Relaxed point defects in MgHgSn2As4 (I-4)

Each is one defect in a periodic cell, named by the atoms that it adds and removes. Nearby atoms may have rearranged, and its site needn't be the most stable one. Unless it was free, the lattice is the bulk crystal's, which may come from another functional.

One As vacancy (As23Hg6Mg6Sn12, charge -3), relaxed in r2SCAN+rVV10:
47
Lattice="3.0477 -9.1431 -5.9605 3.0477 9.1431 -5.9605 9.1431 -3.0477 5.9605" pbc="T T T"
Hg 6.112 -3.059 -8.937
Hg 6.079 3.03 -8.909
As 4.529 -1.497 -7.452
As 10.697 -1.547 -7.463
As 7.66 -4.566 -7.422
As 7.692 1.494 -7.428
As 4.567 4.617 -7.406
Sn 6.091 -6.052 -5.963
Sn 6.095 -0.043 -5.957
Mg 9.111 -2.993 -5.885
Sn 6.197 6.012 -5.861
Mg 9.189 2.978 -5.842
As 7.716 -7.634 -4.625
As 10.814 -4.508 -4.613
As 4.545 1.544 -4.582
As 4.567 -4.528 -4.465
As 13.75 -1.572 -4.528
As 4.644 7.628 -4.505
As 7.664 -1.408 -4.362
As 10.686 1.4 -4.387
As 7.532 4.31 -4.317
Hg 9.183 -5.937 -3.131
Sn 6.196 -9.124 -3.028
Sn 6.135 -3.028 -2.968
Sn 12.152 -2.992 -2.98
Hg 3.147 -0.058 -2.978
Sn 12.146 3.055 -2.978
Sn 6.052 2.631 -2.659
Hg 8.681 0.645 -2.549
As 10.714 -7.614 -1.576
As 10.539 -1.442 -1.629
As 1.516 1.481 -1.461
As 7.596 -4.603 -1.434
As 4.731 -1.503 -1.353
As 10.538 4.396 -1.413
Mg 6.46 0.431 -0.41
Mg 12.115 -0.043 -0.077
Sn 8.833 2.611 -0.148
Sn 9.191 -9.12 -0.041
Mg 12.171 -6.099 -0.027
Sn 9.172 -2.998 -0.043
Mg 12.145 5.976 -0.045
As 7.587 -1.38 1.328
As 10.691 1.515 1.431
As 10.636 -4.588 1.471
Hg 6.149 -3.117 2.862
Sn 9.214 -0.02 2.934

One As vacancy (As23Hg6Mg6Sn12, charge +1), relaxed in r2SCAN+rVV10:
47
Lattice="3.0477 -9.1431 -5.9605 3.0477 9.1431 -5.9605 9.1431 -3.0477 5.9605" pbc="T T T"
Hg 6.045 -3.02 -8.997
As 7.627 -4.582 -7.468
As 10.665 -1.526 -7.466
As 7.664 1.529 -7.458
As 4.553 -1.523 -7.391
As 4.558 4.562 -7.402
Sn 6.066 -6.07 -5.974
Mg 9.1 -3.015 -5.982
Sn 6.105 0.053 -5.969
Mg 3.073 3.089 -5.857
Mg 9.116 3.065 -5.945
Sn 6.089 6.079 -5.923
As 10.644 -4.55 -4.571
As 7.62 -7.575 -4.507
As 4.568 -4.541 -4.488
As 7.558 -1.546 -4.482
As 13.705 -1.539 -4.514
As 10.697 1.587 -4.497
As 4.583 7.656 -4.508
As 4.73 1.636 -4.381
As 7.639 4.549 -4.437
Hg 9.44 -0.292 -3.206
Hg 3.065 0.096 -3.078
Sn 6.124 -9.135 -3.001
Hg 3.035 -6.094 -2.99
Hg 9.207 -6.066 -2.983
Sn 12.225 -3.111 -3.043
Sn 6.089 -3.078 -2.95
Sn 12.187 3.064 -2.914
Sn 6.318 3.023 -2.75
As 10.697 -7.61 -1.453
As 7.61 -4.585 -1.465
As 4.538 -1.548 -1.518
As 1.497 1.519 -1.48
As 10.788 -1.582 -1.396
As 10.601 4.498 -1.43
Sn 8.851 2.902 -0.251
Sn 9.139 -9.143 -0.024
Mg 12.164 -6.076 0.047
Sn 9.133 -3.059 0.001
Mg 12.145 6.076 -0.025
Mg 5.965 -0.093 0.061
As 7.671 -1.442 1.435
As 10.549 1.562 1.387
As 10.632 -4.579 1.508
Hg 6.189 -3.023 2.935
Sn 9.17 0.043 2.987

One As vacancy (As23Hg6Mg6Sn12, charge -2, atomic moments summing to 0.6 μB), relaxed in r2SCAN+rVV10:
47
Lattice="3.0477 -9.1431 -5.9605 3.0477 9.1431 -5.9605 9.1431 -3.0477 5.9605" pbc="T T T"
Hg 6.138 -3.061 -8.907
Hg 6.09 3.033 -8.916
As 10.681 -1.547 -7.463
As 7.701 1.495 -7.451
As 7.704 -4.624 -7.432
As 4.518 -1.514 -7.449
As 4.567 4.616 -7.418
Sn 6.105 -6.076 -5.972
Sn 6.095 -0.038 -5.985
Mg 9.119 -3.016 -5.916
Sn 12.167 0.01 -5.95
Mg 9.174 3.012 -5.881
Sn 6.171 6.051 -5.893
As 7.738 -7.641 -4.633
As 10.777 -4.538 -4.606
As 4.551 1.543 -4.603
As 4.582 -4.544 -4.483
As 13.724 -1.553 -4.516
As 4.629 7.637 -4.496
As 7.65 -1.435 -4.394
As 10.619 1.455 -4.352
As 7.555 4.395 -4.374
Hg 9.178 -5.971 -3.09
Sn 6.204 -9.128 -3.044
Sn 6.12 -3.036 -2.974
Sn 12.148 -3.013 -3
Hg 3.149 -0.039 -2.984
Sn 12.154 3.07 -2.971
Sn 6.139 2.673 -2.797
Hg 8.654 0.495 -2.555
As 10.561 -1.444 -1.585
As 10.661 -7.628 -1.512
As 1.515 1.485 -1.464
As 7.602 -4.588 -1.448
As 4.72 -1.494 -1.377
As 10.569 4.432 -1.41
Mg 6.466 0.358 -0.399
Sn 8.91 2.66 -0.132
Mg 12.159 -6.112 -0.011
Sn 9.162 -3.001 -0.028
Mg 12.121 -0.005 -0.047
Mg 12.153 6.012 -0.031
As 7.592 -1.388 1.351
As 10.641 -4.582 1.473
As 10.691 1.517 1.495
Hg 6.168 -3.095 2.885
Sn 9.182 -0.013 2.971

One Mg vacancy (As24Hg6Mg5Sn12, charge -2), relaxed in r2SCAN+rVV10:
47
Lattice="3.0477 -9.1431 -5.9605 3.0477 9.1431 -5.9605 9.1431 -3.0477 5.9605" pbc="T T T"
Hg 6.224 -2.909 -9.125
Hg 5.969 2.881 -9.128
Sn 9.076 -0.064 -9.005
As 7.594 -4.567 -7.478
As 4.562 -1.537 -7.474
As 10.647 -1.519 -7.463
As 7.608 1.504 -7.466
As 4.611 4.537 -7.477
Sn 6.035 -6.121 -6.013
Mg 9.144 -3.068 -5.987
Mg 3.051 -3.046 -5.964
Sn 6.064 -0.007 -5.966
Mg 9.122 3.02 -5.962
Mg 3.073 3.073 -5.951
Sn 12.224 -0.046 -5.936
Sn 6.085 6.108 -5.937
As 13.83 -1.807 -4.796
As 4.459 7.85 -4.802
As 7.569 -7.641 -4.512
As 4.571 -4.569 -4.489
As 10.685 -4.551 -4.492
As 7.603 -1.558 -4.505
As 10.714 1.56 -4.482
As 4.549 1.519 -4.443
As 7.644 4.563 -4.449
Hg 9.127 -6.109 -3.006
Sn 6.073 -3.045 -2.973
Sn 12.247 -3.003 -3.038
Hg 9.146 0.013 -2.989
Sn 6.096 3.051 -2.973
Sn 12.175 3.088 -2.892
Hg 2.873 0.122 -2.832
Hg 9.298 5.956 -2.804
As 10.675 -7.63 -1.474
As 7.59 -4.559 -1.462
As 4.576 -1.512 -1.477
As 10.715 -1.53 -1.472
As 7.614 1.554 -1.443
As 1.249 1.412 -1.197
As 10.947 4.686 -1.172
Sn 9.154 -3.044 0.015
Mg 6.103 -0.009 0.026
Sn 9.203 3.085 0
As 10.667 -4.595 1.492
As 7.627 -1.523 1.505
As 10.657 1.491 1.498
Sn 9.176 -0.045 3.044

One Hg vacancy (As24Hg5Mg6Sn12, charge -2), relaxed in r2SCAN+rVV10:
47
Lattice="3.0477 -9.1431 -5.9605 3.0477 9.1431 -5.9605 9.1431 -3.0477 5.9605" pbc="T T T"
Mg 6.021 0.143 -11.749
Hg 6.073 -2.989 -8.947
Sn 9.125 0.047 -8.894
As 7.382 1.613 -7.731
As 4.768 4.477 -7.748
As 7.629 -4.574 -7.427
As 10.66 -1.497 -7.406
As 4.517 -1.558 -7.339
Mg 8.996 2.954 -6.121
Mg 3.184 3.134 -6.11
Mg 9.158 -3.057 -5.952
Sn 6.161 0.033 -6.025
Sn 6.006 6.059 -6.043
Sn 6.05 -6.035 -5.893
Sn 12.262 -0.053 -5.878
Mg 3.125 -3.193 -5.803
As 10.66 1.598 -4.576
As 7.584 4.535 -4.556
As 7.615 -7.654 -4.516
As 10.708 -4.546 -4.465
As 7.587 -1.567 -4.501
As 4.579 1.546 -4.538
As 4.602 7.666 -4.507
As 4.452 -4.812 -4.206
As 13.837 -1.298 -4.165
Hg 9.115 -6.098 -2.959
Sn 6.016 -3.078 -3.023
Sn 12.268 -3.037 -2.973
Hg 3.049 -0.006 -2.993
Hg 9.203 -0.01 -3.041
Sn 6.078 3.05 -2.993
Hg 9.105 6.057 -2.986
Sn 12.19 3.03 -2.944
As 7.556 -4.541 -1.465
As 4.599 -1.533 -1.45
As 10.719 -1.541 -1.468
As 7.624 1.535 -1.499
As 10.711 -7.625 -1.445
As 1.509 1.52 -1.434
As 10.716 4.615 -1.414
Sn 9.15 -3.051 -0.007
Mg 6.126 -0.001 -0.004
Sn 9.155 3.054 0.005
As 10.706 1.477 1.423
As 10.646 -4.622 1.456
As 7.645 -1.508 1.482
Sn 9.179 0.001 2.995

One Sn vacancy (As24Hg6Mg6Sn11, charge -4), relaxed in r2SCAN+rVV10:
47
Lattice="3.0477 -9.1431 -5.9605 3.0477 9.1431 -5.9605 9.1431 -3.0477 5.9605" pbc="T T T"
Hg 6.054 3.04 -8.808
Hg 6.345 -3.124 -8.688
As 10.683 -1.567 -7.491
As 4.585 -1.519 -7.445
As 7.681 1.506 -7.36
As 4.523 4.603 -7.308
Mg 9.034 -3.194 -6.158
Sn 6.129 -5.97 -6.039
Sn 12.122 0.019 -5.964
Mg 3.046 9.125 -5.953
Sn 6.022 0.059 -5.859
Mg 9.018 3.162 -5.759
Mg 3.191 2.925 -5.72
As 7.589 -7.665 -4.594
As 10.702 -4.563 -4.6
As 7.647 -1.612 -4.558
As 4.53 -4.566 -4.454
As 13.687 -1.532 -4.494
As 4.609 7.639 -4.498
As 10.619 1.515 -4.418
As 4.992 1.772 -4.209
As 7.244 4.35 -4.247
Hg 3.11 0.255 -3.265
Hg 9.098 -6.07 -3.098
Sn 6.118 -9.128 -2.981
Sn 12.173 -3.088 -2.996
Sn 6.069 -3.008 -2.985
Sn 12.179 3.027 -2.927
Hg 8.934 -0.007 -2.739
As 7.425 1.855 -1.761
As 4.805 4.177 -1.723
As 4.537 -1.444 -1.55
As 10.653 -7.613 -1.489
As 7.54 -4.592 -1.454
As 1.493 1.533 -1.462
As 10.655 4.552 -1.451
As 10.755 -1.522 -1.425
Mg 6.206 0.127 -0.22
Sn 9.112 2.863 -0.075
Mg 12.185 -6.082 0
Sn 9.131 -3.046 -0.027
Sn 3.198 -3.066 0.06
As 7.602 -1.461 1.412
As 10.634 -4.581 1.485
As 10.732 1.536 1.539
Hg 6.045 -3.25 2.678
Sn 9.158 0.011 2.969

One Sn vacancy (As24Hg6Mg6Sn11, charge -3, atomic moments summing to 0.6 μB), relaxed in r2SCAN+rVV10:
47
Lattice="3.0477 -9.1431 -5.9605 3.0477 9.1431 -5.9605 9.1431 -3.0477 5.9605" pbc="T T T"
Hg 6.293 -3.132 -8.785
Hg 6.072 3.052 -8.814
As 10.702 -1.568 -7.501
As 4.579 -1.538 -7.445
As 7.679 1.51 -7.358
As 4.53 4.59 -7.302
Mg 9.08 -3.151 -6.124
Sn 6.13 -5.985 -6.026
Sn 12.136 0.002 -5.966
Mg 3.047 9.126 -5.953
Sn 6.015 0.061 -5.883
Mg 9.008 3.171 -5.762
Mg 3.194 2.915 -5.73
As 7.574 -7.66 -4.563
As 10.684 -4.549 -4.557
As 7.618 -1.6 -4.557
As 4.541 -4.562 -4.458
As 13.703 -1.528 -4.488
As 10.651 1.551 -4.453
As 4.616 7.626 -4.498
As 4.995 1.752 -4.205
As 7.253 4.335 -4.217
Hg 3.103 0.252 -3.264
Hg 9.09 -6.085 -3.067
Sn 6.109 -9.137 -2.962
Sn 12.186 -3.072 -2.994
Sn 6.066 -3.014 -2.97
Hg 9.017 0.007 -2.889
Sn 12.197 3.031 -2.916
As 7.422 1.773 -1.708
As 4.816 4.228 -1.675
As 10.654 -7.614 -1.477
As 4.512 -1.468 -1.547
As 1.5 1.531 -1.465
As 10.659 4.571 -1.47
As 7.54 -4.592 -1.448
As 10.739 -1.507 -1.431
Mg 6.13 0.092 -0.17
Sn 9.094 2.942 -0.076
Mg 12.181 -6.089 0.01
Sn 9.132 -3.05 -0.028
Sn 3.195 -3.091 0.074
As 7.616 -1.457 1.408
As 10.639 -4.578 1.49
As 10.697 1.518 1.495
Hg 6.054 -3.238 2.64
Sn 9.15 0.014 2.981

One interstitial As atom (As25Hg6Mg6Sn12, charge +1), relaxed in r2SCAN+rVV10:
49
Lattice="3.0477 -9.1431 -5.9605 3.0477 9.1431 -5.9605 9.1431 -3.0477 5.9605" pbc="T T T"
Hg 6.109 3.014 -8.955
Sn 8.951 -0.234 -8.899
Hg 6.198 -3.283 -8.848
As 4.732 -1.498 -7.483
As 4.633 4.62 -7.488
As 10.666 -1.604 -7.443
As 7.653 1.484 -7.446
As 7.706 -4.684 -7.261
Sn 5.93 -6.089 -5.955
Mg 3.171 -2.899 -6.02
Mg 3.186 3.053 -6.013
Sn 6.164 0.009 -5.922
Mg 9.056 2.976 -5.874
Mg 9.242 -3.147 -5.836
As 13.768 -1.495 -4.635
As 10.756 1.565 -4.55
As 7.226 -7.8 -4.496
As 11.004 -4.613 -4.475
As 4.524 -4.466 -4.464
As 7.665 -1.584 -4.487
As 4.643 1.552 -4.491
As 7.563 4.547 -4.484
As 4.449 7.469 -4.515
As 10.188 -6.776 -3.618
Hg 9.19 0.009 -3.055
Sn 12.398 -2.978 -2.96
Sn 5.993 -2.882 -2.953
Hg 3.195 -0.037 -2.987
Sn 6.124 3.038 -2.93
Hg 7.899 -6.014 -2.721
As 10.813 4.609 -1.643
As 11.016 -7.694 -1.503
As 10.798 -1.484 -1.545
As 1.574 1.436 -1.52
As 7.725 1.556 -1.494
As 4.673 -1.351 -1.317
As 7.261 -4.233 -1.123
Sn 9.148 -9.102 -0.121
Sn 9.406 3.047 -0.137
Sn 3.088 -3 -0.025
Sn 9.279 -2.965 -0.029
Mg 0.047 -0.034 -0.045
Mg 6.229 0.289 0.199
As 10.762 -4.541 1.405
As 7.692 -1.472 1.405
As 10.787 1.445 1.418
Hg 6.132 -3.028 2.846
Sn 9.267 -6.077 2.881
Sn 9.32 -0.127 2.891

One interstitial As atom (As25Hg6Mg6Sn12, charge +3), loosely relaxed in r2SCAN+rVV10:
49
Lattice="3.0477 -9.1431 -5.9605 3.0477 9.1431 -5.9605 9.1431 -3.0477 5.9605" pbc="T T T"
Hg 6.063 3.014 -8.893
Hg 6.134 -3.031 -8.809
Sn 9.11 0.039 -8.815
As 7.71 -4.523 -7.352
As 10.667 -1.479 -7.398
As 4.594 -1.449 -7.373
As 4.564 4.587 -7.381
As 7.613 1.591 -7.33
Mg 9.212 -2.995 -5.903
Sn 6.14 -0.002 -5.872
Mg 3.053 3.095 -5.854
Sn 5.972 6.165 -5.852
Sn 6.082 -5.877 -5.792
As 7.719 4.724 -4.559
As 10.739 -4.486 -4.458
As 13.773 -1.513 -4.544
As 10.616 1.491 -4.512
As 7.495 -7.603 -4.443
As 4.461 -4.434 -4.391
As 7.685 -1.502 -4.447
As 4.533 7.715 -4.378
As 4.699 1.663 -4.326
Hg 2.86 -0.99 -3.243
Hg 9.229 -6.135 -3.093
Sn 6.165 -3.022 -3.034
Sn 12.292 -3.003 -2.981
Hg 9.227 -0.036 -2.885
Sn 12.046 2.923 -2.898
Sn 6.319 3.26 -2.929
As 4.107 1.057 -1.945
As 10.736 -7.711 -1.553
As 7.628 -4.566 -1.556
As 1.662 1.643 -1.45
As 7.727 1.616 -1.466
As 10.736 4.645 -1.473
As 10.811 -1.517 -1.42
As 4.702 -1.504 -1.346
Mg 12.231 -6.154 -0.163
Sn 9.11 -2.983 -0.112
Sn 9.175 -9.117 0.003
Mg 6.147 -6.033 0.002
Mg 0.098 0.023 -0.017
Sn 9.217 3.154 0.035
Mg 6.206 0.23 0.117
As 10.327 -4.948 1.165
As 7.656 -1.484 1.419
As 10.731 1.616 1.497
Sn 9.224 0.015 2.859
Hg 6.136 -2.94 3.029

One interstitial As atom (As25Hg6Mg6Sn12, charge -1), loosely relaxed in r2SCAN+rVV10:
49
Lattice="3.0477 -9.1431 -5.9605 3.0477 9.1431 -5.9605 9.1431 -3.0477 5.9605" pbc="T T T"
Hg 5.983 2.814 -8.98
Sn 9.059 -0.016 -8.876
Hg 6.54 -3.095 -8.167
As 4.548 4.64 -7.562
As 10.727 -1.325 -7.4
As 4.618 -1.433 -7.322
As 7.598 1.543 -7.338
As 7.994 -4.855 -6.911
Mg 8.942 -2.531 -6.049
Sn 5.974 -6.196 -5.877
Mg 9.091 3.073 -5.876
Sn 5.975 6.111 -5.932
Sn 6.011 0.121 -5.803
Mg 15.048 -3.279 -5.721
As 10.275 -4.255 -4.697
As 13.535 -1.563 -4.58
As 10.679 1.509 -4.585
As 7.504 -7.73 -4.469
As 4.374 1.619 -4.477
As 7.506 4.575 -4.48
As 4.473 -4.622 -4.449
As 7.455 -1.426 -4.315
As 4.474 7.484 -4.272
As 12.895 -6.172 -3.949
As 2.254 4.172 -3.924
Hg 8.992 -6.012 -3.163
Sn 12.149 -3.178 -3.079
Hg 9.363 -0.07 -2.975
Sn 6.007 3.016 -2.997
Sn 12.065 3.069 -3.026
Sn 5.998 -3.104 -2.934
Hg 2.987 -0.081 -2.939
As 11.248 -7.182 -2.247
As 7.567 1.441 -1.633
As 10.564 4.629 -1.556
As 7.553 -4.605 -1.451
As 10.759 -1.63 -1.436
As 4.564 -1.548 -1.391
As 1.421 1.246 -1.227
Sn 9.426 -8.815 -0.227
Mg 12.176 0.11 -0.163
Sn 8.709 3.293 -0.241
Mg 12.212 -6.12 -0.059
Sn 9.122 -3.069 -0.023
Mg 6.109 0.043 0.008
As 10.615 -4.651 1.42
As 7.685 -1.468 1.424
Hg 5.994 -2.914 2.908
Sn 9.401 -0.259 2.998

One interstitial As atom (As25Hg6Mg6Sn12, charge -3), loosely relaxed in r2SCAN+rVV10:
49
Lattice="3.0477 -9.1431 -5.9605 3.0477 9.1431 -5.9605 9.1431 -3.0477 5.9605" pbc="T T T"
Mg 6.106 -0.336 -11.539
Hg 5.297 -2.67 -9.306
Hg 6.067 3.018 -8.903
As 7.291 -4.381 -7.592
As 4.597 4.724 -7.463
As 10.646 -1.51 -7.369
As 7.658 1.491 -7.4
As 4.289 -1.344 -7.319
Mg 9.056 -3.164 -6.128
Sn 6.222 -6.129 -5.958
Mg 3.105 -3.183 -5.956
Sn 6.016 0.042 -5.905
Sn 12.197 -0.031 -5.86
Mg 9.228 2.958 -5.906
As 4.265 1.603 -4.69
As 10.652 -4.535 -4.647
As 7.605 -1.61 -4.59
As 7.499 4.427 -4.613
As 7.74 -7.726 -4.525
As 4.644 -4.64 -4.457
As 13.66 -1.64 -4.399
As 10.647 1.432 -4.331
As 4.765 7.382 -4.229
Sn 5.7 3.158 -3.124
Hg 8.89 6.072 -3.135
Sn 6.162 -9.123 -2.966
Hg 9.303 -6.152 -3.04
Sn 6.157 -3.101 -2.969
Sn 11.891 -2.985 -2.966
Hg 3.018 0.002 -2.921
Hg 8.427 0.28 -2.918
As 10.847 4.898 -1.701
As 10.361 -1.392 -1.642
As 7.671 -4.661 -1.476
As 4.801 -1.42 -1.478
As 7.369 2.15 -1.476
As 10.746 -7.782 -1.437
As 1.552 1.207 -1.046
Mg 12.02 0.125 -0.328
Sn 3.187 -2.945 -0.056
Mg 6.478 0.179 -0.083
Sn 9.175 -3.057 -0.014
As 9.587 1.03 0.15
Sn 9.82 3.555 0.306
As 10.739 -4.629 1.39
As 7.588 -1.59 1.487
As 11.069 0.772 2.103
Sn 9.134 -6.008 2.927
Sn 9.166 -0.456 3.299

One interstitial As atom (As25Hg6Mg6Sn12, charge +2, atomic moments summing to 0.6 μB), relaxed in r2SCAN+rVV10:
49
Lattice="3.0477 -9.1431 -5.9605 3.0477 9.1431 -5.9605 9.1431 -3.0477 5.9605" pbc="T T T"
Hg 6.196 -2.953 -8.878
Hg 6.066 2.982 -8.889
Sn 9.13 0.055 -8.834
As 4.597 -1.457 -7.381
As 10.695 -1.475 -7.425
As 4.56 4.556 -7.375
As 7.712 -4.44 -7.337
As 7.608 1.55 -7.302
Mg 3.131 -3.096 -6.063
Mg 9.202 -2.908 -5.885
Sn 6.097 -5.871 -5.84
Sn 6.077 0.013 -5.823
Sn 6.063 6.053 -5.841
As 10.708 -4.459 -4.466
As 13.778 -1.549 -4.546
As 10.623 1.457 -4.463
As 7.752 4.661 -4.466
As 4.618 7.727 -4.471
As 7.516 -7.565 -4.438
As 4.501 -4.477 -4.365
As 7.606 -1.524 -4.391
As 4.674 1.818 -4.382
Hg 2.996 -1.229 -3.157
Hg 9.271 -6.152 -3.066
Sn 12.275 -3.009 -2.97
Sn 6.232 -3.187 -2.942
Hg 9.15 -0.033 -2.873
Sn 12.076 2.928 -2.896
Sn 6.288 3.269 -2.862
As 3.886 1.066 -2.171
As 10.741 -7.67 -1.491
As 7.736 -4.668 -1.466
As 1.601 1.773 -1.53
As 10.758 4.667 -1.492
As 10.778 -1.515 -1.43
As 7.695 1.626 -1.419
As 4.788 -1.754 -1.313
Sn 9.127 -2.972 -0.052
Mg 0.15 0.064 -0.075
Sn 9.175 -9.126 0.021
Mg 6.145 -6.078 0.046
Mg 6.01 0.225 -0.046
Sn 9.199 3.209 0.014
Mg 12.115 0.1 0.072
As 10.368 -4.927 1.203
As 7.61 -1.382 1.335
As 10.701 1.689 1.496
Sn 9.146 0.107 2.825
Hg 6.214 -2.889 2.975

One interstitial As atom (As25Hg6Mg6Sn12, charge -2, atomic moments summing to 0.5 μB), loosely relaxed in r2SCAN+rVV10:
49
Lattice="3.0477 -9.1431 -5.9605 3.0477 9.1431 -5.9605 9.1431 -3.0477 5.9605" pbc="T T T"
Mg 6.127 -0.265 -11.589
Hg 5.363 -2.788 -9.312
Hg 6.028 3.037 -8.908
As 7.315 -4.398 -7.578
As 10.621 -1.485 -7.357
As 4.337 -1.375 -7.41
As 7.64 1.527 -7.406
As 4.572 4.723 -7.448
Mg 9.063 -3.154 -6.103
Sn 6.04 0.009 -5.965
Sn 6.222 -6.122 -5.94
Mg 3.13 -3.15 -5.949
Sn 12.195 -0.013 -5.864
Mg 9.231 2.973 -5.904
As 4.347 1.578 -4.712
As 10.64 -4.571 -4.618
As 7.597 -1.595 -4.573
As 7.52 4.461 -4.599
As 7.718 -7.735 -4.509
As 4.64 -4.633 -4.449
As 13.657 -1.631 -4.42
As 10.658 1.457 -4.333
As 4.711 7.407 -4.254
Sn 5.735 3.167 -3.133
Hg 8.879 6.102 -3.084
Sn 6.119 -9.115 -2.955
Hg 9.258 -6.168 -3.01
Sn 6.141 -3.089 -2.953
Sn 11.908 -2.99 -2.991
Hg 3.062 0.023 -2.948
Hg 8.44 0.312 -2.944
As 10.377 -1.398 -1.667
As 10.825 4.876 -1.662
As 7.666 -4.639 -1.466
As 4.784 -1.413 -1.458
As 7.358 2.13 -1.454
As 10.744 -7.737 -1.417
As 1.587 1.235 -1.088
Mg 12.032 0.076 -0.324
Sn 3.164 -2.945 -0.052
Sn 9.193 -3.052 -0.018
Mg 6.461 0.154 -0.032
As 9.516 0.921 0.198
Sn 9.664 3.445 0.188
As 10.757 -4.607 1.398
As 7.629 -1.606 1.532
As 11.119 0.76 2.094
Sn 9.152 -5.995 2.923
Sn 9.167 -0.399 3.329

One interstitial Hg atom (As24Hg7Mg6Sn12, charge +2), relaxed in r2SCAN+rVV10:
49
Lattice="3.0477 -9.1431 -5.9605 3.0477 9.1431 -5.9605 9.1431 -3.0477 5.9605" pbc="T T T"
Hg 6.15 -3.011 -8.925
Sn 9.026 0.23 -8.815
As 10.704 -1.401 -7.599
As 4.548 4.561 -7.502
As 7.7 -4.515 -7.405
As 4.603 -1.471 -7.438
As 7.528 1.697 -7.336
Mg 9.24 -2.931 -6.049
Mg 3.131 -9.021 -5.908
Sn 6.203 -6.069 -5.945
Mg 3.154 -3.014 -5.935
Sn 6.078 0.053 -5.922
Mg 3.077 3.093 -5.935
As 7.606 -1.556 -4.551
As 10.701 1.576 -4.561
As 7.542 4.635 -4.588
As 7.678 -7.684 -4.475
As 4.7 -4.51 -4.483
As 10.701 -4.451 -4.535
As 13.68 -1.499 -4.538
As 4.573 1.581 -4.458
As 4.628 7.731 -4.447
Hg 9.315 -0.184 -3.161
Hg 9.236 -6.063 -3.059
Hg 3.061 -6.036 -3.138
Sn 12.238 -3.014 -2.974
Sn 6.073 3.13 -2.998
Hg 9.278 5.78 -2.959
Sn 6.167 -3.013 -2.916
Hg 3.07 0.057 -2.905
As 7.926 1.739 -1.777
As 10.762 -7.525 -1.473
As 7.692 -4.561 -1.487
As 10.759 -1.505 -1.445
As 4.687 -1.439 -1.379
As 1.563 1.614 -1.433
As 10.872 4.574 -1.397
Hg 6.755 0.172 -0.196
Sn 9.195 -9.066 -0.085
Sn 2.938 -2.985 -0.113
Mg 6.141 -5.997 0.007
Sn 9.256 -3.082 -0.021
Sn 9.209 3.144 0.03
As 10.761 -4.577 1.503
Mg 5.008 -1.303 1.479
As 10.709 1.566 1.459
As 7.781 -1.539 1.553
Sn 9.182 -6.096 2.92
Sn 9.238 0.108 3.036

One interstitial Sn atom (As24Hg6Mg6Sn13, charge +3, atomic moments summing to 0.6 μB), relaxed in r2SCAN+rVV10:
49
Lattice="3.0477 -9.1431 -5.9605 3.0477 9.1431 -5.9605 9.1431 -3.0477 5.9605" pbc="T T T"
Mg 6.122 0.008 -11.853
Hg 6.01 -2.809 -8.983
Hg 6.047 3.071 -8.894
Sn 9.12 -0.035 -8.807
As 7.597 -4.632 -7.411
As 10.709 -1.526 -7.423
As 7.641 1.571 -7.419
As 4.541 4.584 -7.39
As 4.558 -1.459 -7.311
Sn 5.777 -6.172 -6.134
Mg 9.149 -2.944 -5.964
Sn 12.148 0.009 -5.893
Sn 6.148 0.06 -5.916
Mg 3.09 3.094 -5.879
Sn 9.048 -6.181 -5.584
As 7.241 -8.006 -4.904
As 7.672 4.58 -4.553
As 4.505 -4.611 -4.532
As 10.855 -4.391 -4.479
As 7.597 -1.546 -4.471
As 13.726 -1.51 -4.481
As 4.603 1.552 -4.471
As 4.654 7.65 -4.483
As 10.66 1.578 -4.432
Sn 6.048 -3.109 -3.088
Hg 2.991 -0.022 -3.13
Sn 6.142 3.102 -3.078
Hg 9.275 -0.16 -3.039
Sn 12.3 -2.892 -2.819
Hg 9.441 -5.878 -2.591
As 4.509 -1.609 -1.655
As 1.339 1.421 -1.665
As 7.54 -4.542 -1.506
As 10.78 4.644 -1.502
As 10.737 -7.731 -1.426
As 7.669 1.647 -1.421
As 10.694 -1.497 -1.326
Mg 6.103 -0.208 -0.273
Mg 6.135 -6.118 0.003
Mg 12.182 -6.112 -0.012
Sn 9.088 -3.062 0.004
Sn 3.076 -3.047 -0.029
Sn 9.376 3.133 0.041
As 10.611 -4.64 1.388
As 7.532 -1.513 1.384
As 10.714 1.513 1.568
Sn 9.05 -0.028 2.861
Sn 9.184 -6.09 3.006
Hg 6.108 -3.069 2.968

As in place of one Hg atom (As25Hg5Mg6Sn12, charge +3), relaxed in r2SCAN+rVV10:
48
Lattice="3.0477 -9.1431 -5.9605 3.0477 9.1431 -5.9605 9.1431 -3.0477 5.9605" pbc="T T T"
Hg 6.107 -3.081 -8.954
As 7.55 1.576 -7.528
As 4.622 4.499 -7.51
As 7.595 -4.562 -7.367
As 4.576 -1.573 -7.402
As 10.65 -1.495 -7.405
Sn 6.084 -6.182 -5.972
Mg 9.149 -3.051 -5.945
Sn 5.989 0.023 -5.929
As 7.558 -1.556 -4.552
As 7.668 -7.609 -4.501
As 10.767 -4.488 -4.524
As 10.619 1.514 -4.54
As 4.594 7.58 -4.512
As 4.522 -4.621 -4.423
As 13.764 -1.505 -4.416
As 4.549 1.562 -4.435
As 7.607 4.509 -4.421
Sn 6.148 -9.156 -3.072
As 3.037 -6.103 -3.003
Hg 9.19 -6.028 -3.006
Hg 3.007 -0.015 -2.992
Hg 9.071 -0.016 -3.01
Sn 6.09 -3.014 -2.91
Sn 6.058 3.044 -2.9
Sn 12.182 -3.071 -2.85
As 10.725 -7.603 -1.534
As 7.621 -4.556 -1.489
As 4.572 -1.499 -1.464
As 10.64 -1.51 -1.479
As 1.479 1.515 -1.493
As 7.605 1.529 -1.459
As 10.718 4.54 -1.45
Sn 9.168 -9.062 -0.038
Mg 12.133 -6.107 0.009
Mg 6.079 -6.028 -0.017
Sn 3.149 -3.073 0.024
Sn 9.124 -3.032 0.012
Mg 12.188 -0.077 -0.006
Mg 0.065 -0.023 0.004
Mg 6.117 -0.007 0
Sn 9.165 3.028 -0.003
As 10.643 -4.594 1.447
As 10.708 1.502 1.428
As 7.629 -1.491 1.474
Sn 9.099 -6.093 2.902
Sn 9.178 0.004 2.942
Hg 6.123 -3.039 2.97
